Relaxed surfaces of Mn4Ni7Si6 (Im-3m)

Miller indices refer to the conventional cell with roughly a = 7.4 Å. A slab's termination, or an adsorbate's site, needn't be the most stable one. Unless it was free, the lattice is the bulk crystal's, which may come from another functional.

A (111) slab (32 Mn, 56 Ni and 48 Si atoms), relaxed in RPBE with the first 66 atoms held:
136
Lattice="10.6256 0 0 0.0622 18.4399 0 0 0 22.9641" pbc="T T F"
Si 3.709 2.089 10.128
Si 7.022 2.089 10.128
Si 5.375 4.964 10.128
Si 1.74 11.309 10.128
Si 9.053 11.309 10.128
Si 0.093 14.184 10.128
Ni 1.383 2.278 10.397
Ni 9.357 2.281 10.401
Mn 2.719 4.583 10.397
Mn 8.031 4.583 10.397
Ni 4.055 6.888 10.397
Ni 6.706 6.885 10.392
Mn 0.078 9.193 10.397
Ni 2.734 9.187 10.401
Mn 5.391 9.193 10.397
Ni 8.047 9.199 10.392
Ni 4.076 11.501 10.401
Ni 6.727 11.498 10.397
Mn 2.75 13.803 10.397
Mn 8.063 13.803 10.397
Ni 1.424 16.105 10.392
Ni 9.398 16.108 10.397
Mn 0.109 18.413 10.397
Ni 2.765 18.419 10.392
Mn 5.422 18.413 10.397
Ni 8.078 18.407 10.401
Si 0.062 4.202 10.665
Si 1.729 7.077 10.665
Si 9.041 7.077 10.665
Si 5.406 13.422 10.665
Si 3.759 16.297 10.665
Si 7.072 16.297 10.665
Ni 5.375 3.043 11.482
Ni 0.093 12.263 11.482
Si 0.062 1.884 12.299
Si 3.74 8.229 12.299
Si 7.053 8.229 12.299
Si 5.406 11.104 12.299
Si 1.771 17.449 12.299
Si 9.084 17.449 12.299
Mn 2.719 1.504 12.568
Mn 8.031 1.504 12.568
Ni 1.393 3.806 12.563
Ni 9.367 3.809 12.568
Mn 0.078 6.114 12.568
Ni 2.734 6.12 12.563
Mn 5.391 6.114 12.568
Ni 8.047 6.107 12.572
Ni 1.414 8.419 12.568
Ni 9.388 8.422 12.572
Mn 2.75 10.724 12.568
Mn 8.063 10.724 12.568
Ni 4.086 13.029 12.568
Ni 6.737 13.025 12.563
Mn 0.109 15.334 12.568
Ni 2.765 15.327 12.572
Mn 5.422 15.334 12.568
Ni 8.078 15.34 12.563
Ni 4.107 17.642 12.572
Ni 6.758 17.639 12.568
Si 5.375 1.123 12.836
Si 3.728 3.998 12.836
Si 7.041 3.998 12.836
Si 0.093 10.343 12.836
Si 1.76 13.218 12.836
Si 9.072 13.218 12.836
Ni 0.107 18.405 7.517
Si 8.956 5.149 7.936
Si 1.806 5.151 7.93
Si 0.074 8.111 7.939
Si 3.701 14.315 7.939
Si 7.122 14.308 7.931
Si 5.422 17.33 7.937
Mn 5.378 3.067 8.236
Mn 0.068 3.208 8.243
Mn 0.095 12.237 8.232
Mn 5.409 12.366 8.249
Mn 7.964 16.79 8.24
Ni 4.083 0.767 8.269
Ni 6.637 0.775 8.259
Ni 2.784 3.097 8.268
Ni 7.967 3.099 8.261
Ni 4.077 5.355 8.261
Ni 6.693 5.359 8.262
Mn 2.623 7.596 8.251
Mn 8.178 7.587 8.267
Ni 1.386 9.975 8.256
Ni 9.39 9.969 8.265
Ni 8.078 12.238 8.259
Ni 2.724 12.255 8.252
Ni 1.438 14.493 8.271
Ni 9.39 14.476 8.267
Mn 2.891 16.79 8.252
Si 1.793 1.01 8.389
Si 8.927 0.999 8.409
Si 5.386 7.327 8.425
Si 3.742 10.133 8.437
Si 7.028 10.121 8.421
Si 0.091 16.366 8.385
Ni 0.071 6.116 9.279
Ni 5.416 15.338 9.271
Ni 5.398 9.19 13.685
Ni 0.115 18.408 13.693
Si 1.726 5.173 14.527
Si 9.066 5.186 14.543
Si 0.082 7.979 14.539
Si 3.675 14.297 14.575
Si 7.167 14.307 14.556
Si 5.44 17.38 14.579
Ni 4.03 0.813 14.693
Ni 6.703 0.83 14.697
Mn 0.059 2.94 14.715
Ni 2.744 3.052 14.712
Mn 5.374 3.069 14.732
Ni 8.016 3.068 14.705
Ni 4.083 5.332 14.708
Ni 6.704 5.338 14.699
Mn 2.845 7.711 14.713
Mn 7.916 7.72 14.697
Ni 9.401 9.947 14.702
Ni 1.392 9.952 14.703
Mn 5.4 12.099 14.721
Mn 0.091 12.24 14.728
Ni 2.685 12.209 14.696
Ni 8.127 12.207 14.703
Ni 1.386 14.539 14.695
Ni 9.457 14.531 14.705
Mn 2.639 16.956 14.712
Mn 8.192 16.956 14.725
Si 1.768 0.991 15.025
Si 8.971 0.998 15.033
Si 5.394 7.195 15.025
Si 3.662 10.156 15.034
Si 7.138 10.158 15.028
Si 0.109 16.416 15.027
Ni 5.424 15.341 15.447

A (111) slab with H added as an adsorbate (1 H, 32 Mn, 56 Ni and 48 Si atoms, net moment 0.7 μB), relaxed in RPBE with the first 69 atoms held:
137
Lattice="10.6256 0 0 0.0622 18.4399 0 0 0 22.9641" pbc="T T F"
Ni 0.107 18.405 6.267
Si 8.956 5.149 6.686
Si 1.806 5.151 6.68
Si 0.074 8.111 6.689
Si 3.701 14.315 6.689
Si 7.122 14.308 6.681
Si 5.422 17.33 6.687
Ni 4.083 0.767 7.019
Ni 6.637 0.775 7.009
Ni 2.784 3.097 7.018
Mn 5.378 3.067 6.986
Ni 7.967 3.099 7.011
Mn 0.068 3.208 6.993
Ni 4.077 5.355 7.011
Ni 6.693 5.359 7.012
Mn 2.623 7.596 7.001
Mn 8.178 7.587 7.017
Ni 1.386 9.975 7.006
Ni 9.39 9.969 7.015
Mn 0.095 12.237 6.982
Ni 8.078 12.238 7.009
Ni 2.724 12.255 7.002
Mn 5.409 12.366 6.999
Ni 1.438 14.493 7.021
Ni 9.39 14.476 7.017
Mn 2.891 16.79 7.002
Mn 7.964 16.79 6.99
Si 1.793 1.01 7.139
Si 0.091 16.366 7.135
Si 8.927 0.999 7.159
Si 5.386 7.327 7.175
Si 3.742 10.133 7.187
Si 7.028 10.121 7.171
Ni 0.071 6.116 8.029
Ni 5.416 15.338 8.021
Si 3.709 2.089 8.878
Si 7.022 2.089 8.878
Si 5.375 4.964 8.878
Si 1.74 11.309 8.878
Si 9.053 11.309 8.878
Si 0.093 14.184 8.878
Ni 1.383 2.278 9.147
Mn 2.719 4.583 9.147
Mn 8.031 4.583 9.147
Ni 4.055 6.888 9.147
Ni 6.706 6.885 9.142
Mn 0.078 9.193 9.147
Mn 5.391 9.193 9.147
Ni 8.047 9.199 9.142
Ni 6.727 11.498 9.147
Mn 2.75 13.803 9.147
Mn 8.063 13.803 9.147
Ni 1.424 16.105 9.142
Ni 9.398 16.108 9.147
Mn 0.109 18.413 9.147
Ni 2.765 18.419 9.142
Mn 5.422 18.413 9.147
Ni 9.357 2.281 9.151
Ni 2.734 9.187 9.151
Ni 4.076 11.501 9.151
Ni 8.078 18.407 9.151
Si 0.062 4.202 9.415
Si 1.729 7.077 9.415
Si 9.041 7.077 9.415
Si 5.406 13.422 9.415
Si 3.759 16.297 9.415
Si 7.072 16.297 9.415
Ni 5.375 3.043 10.232
Ni 0.093 12.263 10.232
Si 3.773 8.231 11.033
Si 7.004 8.253 11.033
Si 5.416 11.081 11.033
Si 1.784 17.458 11.022
Si 9.081 17.482 11.046
Si 0.046 1.856 11.051
Mn 7.891 1.597 11.211
Mn 5.394 5.945 11.25
Mn 2.762 1.53 11.28
Ni 1.36 3.816 11.313
Ni 9.384 3.822 11.315
Ni 2.709 6.135 11.31
Ni 8.067 6.137 11.313
Ni 1.406 8.395 11.305
Ni 9.379 8.399 11.309
Mn 2.672 10.756 11.251
Mn 8.179 10.778 11.252
Ni 4.087 13.037 11.32
Ni 6.729 13.037 11.325
Ni 2.785 15.327 11.328
Mn 0.115 15.385 11.307
Ni 8.061 15.351 11.33
Ni 4.114 17.615 11.334
Ni 6.75 17.632 11.34
Mn 5.426 15.333 11.488
Si 5.356 1.084 11.581
Si 3.654 4.022 11.582
Si 7.1 4.038 11.599
Si 0.096 10.307 11.606
Si 1.751 13.243 11.582
Si 9.063 13.257 11.572
Mn 0.074 6.109 11.951
Ni 0.161 18.36 12.422
Ni 5.379 9.206 12.456
Mn 5.339 3.081 13.233
Si 1.804 5.128 13.34
Si 3.657 14.301 13.35
Si 7.173 14.307 13.337
Ni 4.012 0.808 13.438
Si 8.971 5.121 13.361
Mn 2.829 7.72 13.444
Mn 7.926 7.729 13.43
Si 0.083 8.1 13.35
Ni 2.676 12.224 13.43
Ni 8.126 12.221 13.437
Mn 0.081 12.256 13.44
Ni 1.373 14.545 13.444
Mn 2.612 16.958 13.449
Si 5.431 17.392 13.37
Ni 6.701 0.833 13.484
Mn 0.051 2.984 13.47
Ni 2.743 3.024 13.471
Ni 7.991 3.027 13.514
Ni 4.096 5.339 13.462
Ni 6.681 5.349 13.462
Ni 1.404 9.989 13.471
Ni 9.385 9.981 13.465
Mn 5.395 12.125 13.456
Ni 9.457 14.533 13.456
Mn 8.165 16.935 13.481
Si 9.001 0.962 13.621
Si 1.753 0.992 13.749
Si 5.385 7.195 13.694
Si 3.655 10.188 13.739
Si 7.134 10.187 13.709
Si 0.092 16.411 13.799
Ni 5.417 15.338 14.214
H 6.671 2.315 14.31

A (111) slab with H added as an adsorbate (1 H, 32 Mn, 56 Ni and 48 Si atoms, net moment 0.7 μB), relaxed in RPBE with the first 69 atoms held:
137
Lattice="10.6256 0 0 0.0622 18.4399 0 0 0 22.9641" pbc="T T F"
Ni 0.107 18.405 6.267
Si 8.956 5.149 6.686
Si 1.806 5.151 6.68
Si 0.074 8.111 6.689
Si 3.701 14.315 6.689
Si 7.122 14.308 6.681
Si 5.422 17.33 6.687
Ni 4.083 0.767 7.019
Ni 6.637 0.775 7.009
Ni 2.784 3.097 7.018
Mn 5.378 3.067 6.986
Ni 7.967 3.099 7.011
Mn 0.068 3.208 6.993
Ni 4.077 5.355 7.011
Ni 6.693 5.359 7.012
Mn 2.623 7.596 7.001
Mn 8.178 7.587 7.017
Ni 1.386 9.975 7.006
Ni 9.39 9.969 7.015
Mn 0.095 12.237 6.982
Ni 8.078 12.238 7.009
Ni 2.724 12.255 7.002
Mn 5.409 12.366 6.999
Ni 1.438 14.493 7.021
Ni 9.39 14.476 7.017
Mn 2.891 16.79 7.002
Mn 7.964 16.79 6.99
Si 1.793 1.01 7.139
Si 0.091 16.366 7.135
Si 8.927 0.999 7.159
Si 5.386 7.327 7.175
Si 3.742 10.133 7.187
Si 7.028 10.121 7.171
Ni 0.071 6.116 8.029
Ni 5.416 15.338 8.021
Si 3.709 2.089 8.878
Si 7.022 2.089 8.878
Si 5.375 4.964 8.878
Si 1.74 11.309 8.878
Si 9.053 11.309 8.878
Si 0.093 14.184 8.878
Ni 1.383 2.278 9.147
Mn 2.719 4.583 9.147
Mn 8.031 4.583 9.147
Ni 4.055 6.888 9.147
Ni 6.706 6.885 9.142
Mn 0.078 9.193 9.147
Mn 5.391 9.193 9.147
Ni 8.047 9.199 9.142
Ni 6.727 11.498 9.147
Mn 2.75 13.803 9.147
Mn 8.063 13.803 9.147
Ni 1.424 16.105 9.142
Ni 9.398 16.108 9.147
Mn 0.109 18.413 9.147
Ni 2.765 18.419 9.142
Mn 5.422 18.413 9.147
Ni 9.357 2.281 9.151
Ni 2.734 9.187 9.151
Ni 4.076 11.501 9.151
Ni 8.078 18.407 9.151
Si 0.062 4.202 9.415
Si 1.729 7.077 9.415
Si 9.041 7.077 9.415
Si 5.406 13.422 9.415
Si 3.759 16.297 9.415
Si 7.072 16.297 9.415
Ni 5.375 3.043 10.232
Ni 0.093 12.263 10.232
Si 0.037 1.862 11.044
Si 3.785 8.225 11.029
Si 7 8.251 11.036
Si 5.419 11.077 11.033
Si 1.752 17.452 11.039
Si 9.09 17.477 11.051
Mn 7.889 1.6 11.229
Mn 5.403 5.916 11.242
Mn 2.731 1.512 11.287
Ni 1.373 3.811 11.306
Ni 9.386 3.831 11.321
Ni 2.728 6.13 11.304
Ni 8.061 6.132 11.322
Ni 1.417 8.402 11.302
Ni 9.378 8.401 11.304
Mn 2.689 10.746 11.258
Mn 8.18 10.774 11.252
Ni 4.092 13.036 11.322
Ni 6.727 13.034 11.327
Mn 0.113 15.295 11.276
Ni 2.783 15.329 11.331
Ni 8.062 15.347 11.33
Ni 4.104 17.621 11.332
Ni 6.746 17.624 11.324
Mn 5.424 15.332 11.493
Si 5.35 1.098 11.586
Si 3.671 4.004 11.588
Si 7.1 4.031 11.567
Si 0.102 10.309 11.605
Si 1.764 13.226 11.588
Si 9.054 13.243 11.576
Mn 0.11 6.12 11.822
Ni 5.379 9.203 12.462
Ni 0.129 18.41 12.459
Mn 5.369 3.058 13.34
Si 1.797 5.125 13.32
Si 9.054 5.176 13.325
Si 0.081 8.07 13.33
Si 7.178 14.297 13.341
Ni 4.026 0.812 13.444
Ni 6.701 0.82 13.44
Mn 2.853 7.721 13.436
Mn 7.939 7.72 13.437
Ni 2.679 12.217 13.439
Ni 8.129 12.21 13.441
Mn 0.086 12.25 13.448
Si 3.662 14.293 13.355
Ni 1.38 14.542 13.441
Si 5.43 17.39 13.365
Mn 0.069 2.941 13.459
Ni 2.759 3.023 13.471
Ni 8.007 3.091 13.516
Ni 4.095 5.336 13.457
Ni 6.73 5.293 13.524
Ni 1.405 9.973 13.469
Ni 9.396 9.97 13.46
Mn 5.398 12.111 13.459
Ni 9.461 14.534 13.452
Mn 8.16 16.93 13.474
Mn 2.64 16.95 13.461
Si 8.954 1.006 13.671
Si 5.419 7.165 13.655
Si 7.145 10.171 13.708
Si 0.104 16.412 13.747
Si 1.775 0.982 13.77
Si 3.656 10.182 13.752
Ni 5.424 15.336 14.212
H 6.782 3.848 14.414

A (111) slab with CH3 added as an adsorbate (1 C, 3 H, 32 Mn, 56 Ni and 48 Si atoms, net moment 1.2 μB), relaxed in RPBE with the first 69 atoms held:
140
Lattice="10.6256 0 0 0.0622 18.4399 0 0 0 22.9641" pbc="T T F"
Ni 0.107 18.405 6.267
Si 8.956 5.149 6.686
Si 1.806 5.151 6.68
Si 0.074 8.111 6.689
Si 3.701 14.315 6.689
Si 7.122 14.308 6.681
Si 5.422 17.33 6.687
Ni 4.083 0.767 7.019
Ni 6.637 0.775 7.009
Ni 2.784 3.097 7.018
Mn 5.378 3.067 6.986
Ni 7.967 3.099 7.011
Mn 0.068 3.208 6.993
Ni 4.077 5.355 7.011
Ni 6.693 5.359 7.012
Mn 2.623 7.596 7.001
Mn 8.178 7.587 7.017
Ni 1.386 9.975 7.006
Ni 9.39 9.969 7.015
Mn 0.095 12.237 6.982
Ni 8.078 12.238 7.009
Ni 2.724 12.255 7.002
Mn 5.409 12.366 6.999
Ni 1.438 14.493 7.021
Ni 9.39 14.476 7.017
Mn 2.891 16.79 7.002
Mn 7.964 16.79 6.99
Si 1.793 1.01 7.139
Si 0.091 16.366 7.135
Si 8.927 0.999 7.159
Si 5.386 7.327 7.175
Si 3.742 10.133 7.187
Si 7.028 10.121 7.171
Ni 0.071 6.116 8.029
Ni 5.416 15.338 8.021
Si 3.709 2.089 8.878
Si 7.022 2.089 8.878
Si 5.375 4.964 8.878
Si 1.74 11.309 8.878
Si 9.053 11.309 8.878
Si 0.093 14.184 8.878
Ni 1.383 2.278 9.147
Mn 2.719 4.583 9.147
Mn 8.031 4.583 9.147
Ni 4.055 6.888 9.147
Ni 6.706 6.885 9.142
Mn 0.078 9.193 9.147
Mn 5.391 9.193 9.147
Ni 8.047 9.199 9.142
Ni 6.727 11.498 9.147
Mn 2.75 13.803 9.147
Mn 8.063 13.803 9.147
Ni 1.424 16.105 9.142
Ni 9.398 16.108 9.147
Mn 0.109 18.413 9.147
Ni 2.765 18.419 9.142
Mn 5.422 18.413 9.147
Ni 9.357 2.281 9.151
Ni 2.734 9.187 9.151
Ni 4.076 11.501 9.151
Ni 8.078 18.407 9.151
Si 0.062 4.202 9.415
Si 1.729 7.077 9.415
Si 9.041 7.077 9.415
Si 5.406 13.422 9.415
Si 3.759 16.297 9.415
Si 7.072 16.297 9.415
Ni 5.375 3.043 10.232
Ni 0.093 12.263 10.232
Si 0.024 1.87 11.04
Si 3.805 8.166 11.02
Si 5.495 11.073 11.023
Si 1.754 17.421 11.035
Si 6.976 8.295 11.087
Si 9.106 17.475 11.06
Mn 7.879 1.604 11.216
Mn 5.395 5.886 11.224
Mn 8.304 10.828 11.21
Mn 2.674 1.474 11.314
Ni 1.368 3.815 11.314
Ni 9.384 3.843 11.308
Ni 2.71 6.105 11.301
Ni 8.051 6.147 11.309
Ni 1.416 8.387 11.294
Ni 9.383 8.405 11.306
Ni 4.104 13.024 11.31
Ni 6.74 13.045 11.318
Mn 0.125 15.221 11.254
Ni 2.788 15.307 11.329
Ni 8.069 15.354 11.33
Ni 4.109 17.62 11.33
Ni 6.75 17.631 11.326
Mn 2.959 10.588 11.445
Mn 5.429 15.328 11.486
Si 5.336 1.114 11.588
Si 3.672 3.975 11.597
Si 7.079 4.026 11.621
Si 0.178 10.313 11.592
Si 1.8 13.148 11.572
Si 9.06 13.253 11.581
Mn 0.079 6.114 11.928
Ni 5.247 9.273 12.541
Ni 0.169 18.418 12.453
Si 1.815 5.126 13.331
Si 3.666 14.268 13.344
Si 7.184 14.284 13.342
Ni 6.699 0.812 13.429
Si 9 5.105 13.36
Ni 4.114 5.345 13.442
Mn 2.875 7.751 13.389
Si 0.145 8.098 13.351
Ni 9.421 9.968 13.444
Mn 5.389 12.089 13.405
Mn 0.1 12.239 13.423
Ni 8.125 12.19 13.426
Ni 1.388 14.511 13.413
Si 5.429 17.375 13.357
Ni 4.034 0.804 13.452
Mn 0.072 2.917 13.454
Ni 2.763 3.023 13.488
Ni 8.015 3.024 13.471
Mn 5.378 3.062 13.452
Ni 6.702 5.34 13.478
Mn 8.07 7.649 13.468
Ni 1.453 9.989 13.489
Ni 2.71 12.178 13.464
Ni 9.467 14.526 13.458
Mn 2.641 16.943 13.453
Mn 8.148 16.91 13.486
Si 5.437 7.204 13.616
Si 7.164 10.123 13.578
Si 8.96 0.959 13.664
Si 0.117 16.396 13.704
Si 1.791 0.977 13.811
Si 3.678 10.167 14.214
Ni 5.42 15.319 14.202
C 4.062 9.965 16.096
H 5.081 10.295 16.339
H 3.945 8.922 16.422
H 3.35 10.587 16.657

A (111) slab with CH3 added as an adsorbate (1 C, 3 H, 32 Mn, 56 Ni and 48 Si atoms, net moment 0.7 μB), relaxed in RPBE with the first 69 atoms held:
140
Lattice="10.6256 0 0 0.0622 18.4399 0 0 0 22.9641" pbc="T T F"
Ni 0.107 18.405 6.267
Si 8.956 5.149 6.686
Si 1.806 5.151 6.68
Si 0.074 8.111 6.689
Si 3.701 14.315 6.689
Si 7.122 14.308 6.681
Si 5.422 17.33 6.687
Ni 4.083 0.767 7.019
Ni 6.637 0.775 7.009
Ni 2.784 3.097 7.018
Mn 5.378 3.067 6.986
Ni 7.967 3.099 7.011
Mn 0.068 3.208 6.993
Ni 4.077 5.355 7.011
Ni 6.693 5.359 7.012
Mn 2.623 7.596 7.001
Mn 8.178 7.587 7.017
Ni 1.386 9.975 7.006
Ni 9.39 9.969 7.015
Mn 0.095 12.237 6.982
Ni 8.078 12.238 7.009
Ni 2.724 12.255 7.002
Mn 5.409 12.366 6.999
Ni 1.438 14.493 7.021
Ni 9.39 14.476 7.017
Mn 2.891 16.79 7.002
Mn 7.964 16.79 6.99
Si 1.793 1.01 7.139
Si 0.091 16.366 7.135
Si 8.927 0.999 7.159
Si 5.386 7.327 7.175
Si 3.742 10.133 7.187
Si 7.028 10.121 7.171
Ni 0.071 6.116 8.029
Ni 5.416 15.338 8.021
Si 3.709 2.089 8.878
Si 7.022 2.089 8.878
Si 5.375 4.964 8.878
Si 1.74 11.309 8.878
Si 9.053 11.309 8.878
Si 0.093 14.184 8.878
Ni 1.383 2.278 9.147
Mn 2.719 4.583 9.147
Mn 8.031 4.583 9.147
Ni 4.055 6.888 9.147
Ni 6.706 6.885 9.142
Mn 0.078 9.193 9.147
Mn 5.391 9.193 9.147
Ni 8.047 9.199 9.142
Ni 6.727 11.498 9.147
Mn 2.75 13.803 9.147
Mn 8.063 13.803 9.147
Ni 1.424 16.105 9.142
Ni 9.398 16.108 9.147
Mn 0.109 18.413 9.147
Ni 2.765 18.419 9.142
Mn 5.422 18.413 9.147
Ni 9.357 2.281 9.151
Ni 2.734 9.187 9.151
Ni 4.076 11.501 9.151
Ni 8.078 18.407 9.151
Si 0.062 4.202 9.415
Si 1.729 7.077 9.415
Si 9.041 7.077 9.415
Si 5.406 13.422 9.415
Si 3.759 16.297 9.415
Si 7.072 16.297 9.415
Ni 5.375 3.043 10.232
Ni 0.093 12.263 10.232
Si 0.076 1.859 11.042
Si 3.781 8.237 11.03
Si 6.99 8.238 11.033
Si 5.408 11.082 11.028
Si 1.762 17.484 11.048
Si 9.089 17.454 11.039
Mn 5.389 5.916 11.248
Mn 2.661 10.763 11.247
Mn 7.981 1.545 11.256
Mn 2.848 1.589 11.255
Ni 1.386 3.807 11.324
Ni 9.39 3.823 11.303
Ni 2.737 6.131 11.321
Ni 8.054 6.127 11.296
Ni 1.412 8.402 11.298
Ni 9.37 8.409 11.301
Mn 8.145 10.756 11.264
Ni 4.089 13.039 11.321
Ni 6.725 13.035 11.328
Mn 0.115 15.302 11.277
Ni 2.779 15.336 11.33
Ni 8.059 15.34 11.33
Ni 4.112 17.624 11.324
Ni 6.749 17.621 11.327
Mn 5.422 15.333 11.493
Si 5.388 1.105 11.589
Si 3.679 4.024 11.593
Si 7.087 4.002 11.602
Si 0.087 10.31 11.604
Si 1.76 13.235 11.59
Si 9.052 13.236 11.576
Mn 0.065 6.121 11.751
Ni 0.094 18.401 12.45
Ni 5.383 9.216 12.455
Si 9.016 5.142 13.322
Si 1.729 5.17 13.279
Si 0.086 8.057 13.314
Si 7.182 14.301 13.342
Ni 4.026 0.792 13.424
Ni 6.706 0.835 13.445
Mn 5.359 3.073 13.354
Ni 6.713 5.354 13.442
Mn 2.847 7.718 13.438
Mn 7.935 7.719 13.424
Ni 2.676 12.214 13.437
Ni 8.129 12.209 13.443
Si 3.664 14.287 13.354
Ni 1.383 14.544 13.448
Ni 9.465 14.533 13.447
Si 5.452 17.39 13.365
Mn 0.061 2.929 13.451
Ni 8.011 3.05 13.47
Ni 1.395 9.97 13.463
Ni 9.388 9.959 13.465
Mn 5.397 12.108 13.456
Mn 0.084 12.247 13.452
Mn 2.673 16.929 13.466
Mn 8.195 16.953 13.47
Ni 2.782 3.076 13.568
Ni 4.072 5.286 13.566
Si 5.383 7.179 13.643
Si 1.779 0.991 13.663
Si 8.962 0.994 13.746
Si 3.646 10.175 13.736
Si 7.138 10.174 13.732
Si 0.114 16.411 13.752
Ni 5.423 15.335 14.21
C 4.102 3.794 15.187
H 3.23 3.278 15.639
H 5.003 3.269 15.56
H 4.113 4.804 15.645

A (111) slab (32 Mn, 56 Ni and 48 Si atoms, net moment 0.4 μB), relaxed in RPBE with the first 69 atoms held:
136
Lattice="10.6256 0 0 0.0622 18.4399 0 0 0 22.9641" pbc="T T F"
Ni 0.107 18.405 6.267
Si 8.956 5.149 6.686
Si 1.806 5.151 6.68
Si 0.074 8.111 6.689
Si 3.701 14.315 6.689
Si 7.122 14.308 6.681
Si 5.422 17.33 6.687
Ni 4.083 0.767 7.019
Ni 6.637 0.775 7.009
Ni 2.784 3.097 7.018
Mn 5.378 3.067 6.986
Ni 7.967 3.099 7.011
Mn 0.068 3.208 6.993
Ni 4.077 5.355 7.011
Ni 6.693 5.359 7.012
Mn 2.623 7.596 7.001
Mn 8.178 7.587 7.017
Ni 1.386 9.975 7.006
Ni 9.39 9.969 7.015
Mn 0.095 12.237 6.982
Ni 8.078 12.238 7.009
Ni 2.724 12.255 7.002
Mn 5.409 12.366 6.999
Ni 1.438 14.493 7.021
Ni 9.39 14.476 7.017
Mn 2.891 16.79 7.002
Mn 7.964 16.79 6.99
Si 1.793 1.01 7.139
Si 0.091 16.366 7.135
Si 8.927 0.999 7.159
Si 5.386 7.327 7.175
Si 3.742 10.133 7.187
Si 7.028 10.121 7.171
Ni 0.071 6.116 8.029
Ni 5.416 15.338 8.021
Si 3.709 2.089 8.878
Si 7.022 2.089 8.878
Si 5.375 4.964 8.878
Si 1.74 11.309 8.878
Si 9.053 11.309 8.878
Si 0.093 14.184 8.878
Ni 1.383 2.278 9.147
Mn 2.719 4.583 9.147
Mn 8.031 4.583 9.147
Ni 4.055 6.888 9.147
Ni 6.706 6.885 9.142
Mn 0.078 9.193 9.147
Mn 5.391 9.193 9.147
Ni 8.047 9.199 9.142
Ni 6.727 11.498 9.147
Mn 2.75 13.803 9.147
Mn 8.063 13.803 9.147
Ni 1.424 16.105 9.142
Ni 9.398 16.108 9.147
Mn 0.109 18.413 9.147
Ni 2.765 18.419 9.142
Mn 5.422 18.413 9.147
Ni 9.357 2.281 9.151
Ni 2.734 9.187 9.151
Ni 4.076 11.501 9.151
Ni 8.078 18.407 9.151
Si 0.062 4.202 9.415
Si 1.729 7.077 9.415
Si 9.041 7.077 9.415
Si 5.406 13.422 9.415
Si 3.759 16.297 9.415
Si 7.072 16.297 9.415
Ni 5.375 3.043 10.232
Ni 0.093 12.263 10.232
Si 0.038 1.868 11.044
Si 3.773 8.219 11.026
Si 7.008 8.256 11.038
Si 5.426 11.081 11.031
Si 1.759 17.449 11.033
Si 9.091 17.476 11.055
Mn 7.898 1.593 11.224
Mn 5.397 5.955 11.248
Mn 8.199 10.784 11.246
Mn 2.725 1.509 11.291
Ni 1.373 3.818 11.313
Ni 9.383 3.835 11.308
Ni 2.717 6.123 11.308
Ni 8.063 6.13 11.31
Ni 1.41 8.392 11.306
Ni 9.382 8.397 11.309
Mn 2.711 10.732 11.269
Ni 4.092 13.036 11.323
Ni 6.725 13.038 11.327
Mn 0.112 15.296 11.276
Ni 2.783 15.328 11.331
Ni 8.06 15.35 11.331
Ni 4.109 17.626 11.331
Ni 6.745 17.631 11.325
Mn 5.423 15.334 11.487
Si 5.348 1.116 11.593
Si 3.683 3.999 11.598
Si 7.072 4.021 11.616
Si 0.108 10.305 11.605
Si 1.765 13.223 11.585
Si 9.053 13.247 11.575
Mn 0.084 6.107 11.927
Ni 5.366 9.205 12.448
Ni 0.147 18.406 12.449
Si 1.813 5.126 13.332
Si 0.094 8.091 13.348
Si 7.173 14.298 13.343
Ni 6.701 0.818 13.434
Si 8.987 5.126 13.354
Mn 2.86 7.73 13.439
Mn 7.949 7.711 13.437
Ni 2.676 12.219 13.438
Ni 8.124 12.21 13.439
Mn 0.081 12.252 13.438
Si 3.657 14.297 13.353
Ni 1.375 14.542 13.439
Si 5.429 17.384 13.36
Ni 4.029 0.808 13.45
Mn 0.067 2.942 13.456
Ni 2.76 3.025 13.481
Ni 8.013 3.032 13.47
Mn 5.376 3.062 13.46
Ni 4.109 5.333 13.462
Ni 6.693 5.336 13.473
Ni 1.406 9.987 13.474
Ni 9.39 9.973 13.461
Mn 5.393 12.112 13.46
Ni 9.458 14.533 13.452
Mn 8.15 16.923 13.483
Mn 2.626 16.956 13.455
Si 8.963 0.971 13.678
Si 5.404 7.192 13.693
Si 7.136 10.169 13.693
Si 0.095 16.412 13.748
Si 1.779 0.986 13.777
Si 3.658 10.185 13.771
Ni 5.419 15.335 14.214
